Fr2KScCl6 (Fm-3m)

Fr2KScCl6 was derived from Fr2KAlCl6 (Fm-3m; itself a constructed crystal) by replacing Al by Sc.

Structure relaxed by HSE06 in the program VASP. Relaxed separately: r2SCAN (VASP), the machine-learned potential PET-MAD-S 1.6 and SCAN (VASP).

Computing times, on virtual CPUs of a shared Intel Xeon server
Method | k-points | One run
HSE06 (VASP) | 2×2×2 | 7.9 min on 2 CPUs
r2SCAN (VASP) | 4×4×4 | 3.6 min on 1 CPU
SCAN (VASP) | 4×4×4 | 2.6 min on 2 CPUs
TPSSh (VASP) | 3×3×3 | 3.4 min on 12 CPUs
HSE06+BSE (VASP) | 4×4×4 | 18 min on 16 CPUs
PET-MAD-S 1.6 | n/a | under 1 s on 1 CPU
One run is the wall time to compute the 10-atom cell from scratch, at fixed geometry with those k-points, plus any analysis of its bands, orbitals and charges, which differs between methods. Semilocal runs correct the energies, forces and stresses of HSE06 (VASP) for a coarse k-mesh, and a single run's time leaves them out. The time of a method with +BSE in its name includes its semilocal bands and screening, but not the run whose gap it borrows.

Optical values are for the mean permittivity over polarisations, from direct transitions, broadened by 0.1 eV or more, and lack excitons, local fields and phonons. They have a k-mesh of their own (6×6×6), which can leave them a few per cent off. For HSE06 they come from its own bands, often on a coarser mesh. The onset of absorption is not the band gap. In tests on known crystals, it was typically 23% too low in PBEsol and 8% too low in r2SCAN, but 9% too high with the hybrid HSE06. In tests on transparent crystals, the index at 589 nm was typically 11% too high in PBEsol and 6% too high in r2SCAN, and 3 or 4% off with the hybrid HSE06. The HSE06 k-mesh is coarse, which can put its gap about 0.05 eV off.

The crystal is cubic (Fm-3m). Its primitive cell in fractional coordinates:
a, b, c = 7.816, 7.816, 7.816 Å; α, β, γ = 60°, 60°, 60°
Sc 0.5 0.5 0.5
Cl 0.7256 0.2744 0.2744
Cl 0.2744 0.7256 0.7256
Cl 0.2744 0.7256 0.2744
Cl 0.7256 0.2744 0.7256
Cl 0.2744 0.2744 0.7256
Cl 0.7256 0.7256 0.2744
K 0 0 0
Fr 0.25 0.25 0.25
Fr 0.75 0.75 0.75

K has 6 Cl at 3.03 Å; Sc has 6 Cl at 2.49 Å.

At 0 K, PBEsol in the program VASP finds a vibration that is very soft or unstable.

Property | HSE06 | r2SCAN | PET-MAD-S 1.6 | SCAN
Band gap (eV) | 5.70 | 4.56 | n/a | 4.59
Formation energy (eV/atom) | −2.223 | −2.388 | −2.420 | −2.402
Volume per atom (Å³) | 33.77 | 32.93 | 32.81 | 32.46
Onset of strong absorption (10 per μm), in eV | 5.98 | 4.85 | n/a | n/a
Reflectance at 589 nm (%) | 6.4 | 7.6 | n/a | n/a
Refractive index at 589 nm | 1.67 | 1.76 | n/a | n/a

In HSE06 the gap is nearly direct; the valence edge is mainly Cl p; the conduction edge is mainly Sc d. Excitons were added by the Bethe-Salpeter equation (HSE06+BSE, in VASP), on PBEsol bands moved rigidly to the gap of HSE06. In tests, such excitons' binding energies lay up to 35% above those of published calculations. The ions are held still. In a polar crystal their screening weakens the real binding, at times severalfold if it is well under 1 eV. The equation's k-mesh and limited bands can put its refractive index 5% off, or 10% near the absorption edge. HSE06's gap is often 1 to 3 eV too narrow in a wide-gap crystal, and about 1 eV in a thin film, which puts the excitons too low by as much, and an index up to 15% too high. In HSE06+BSE, the lowest direct exciton's binding energy is 1.99 eV, the lowest bright exciton's energy is 4.17 eV, the onset of strong absorption is 4.08 eV and the mean refractive index at 589 nm is 1.80. The binding energy counts from the smallest direct gap, and that exciton is dark or weak.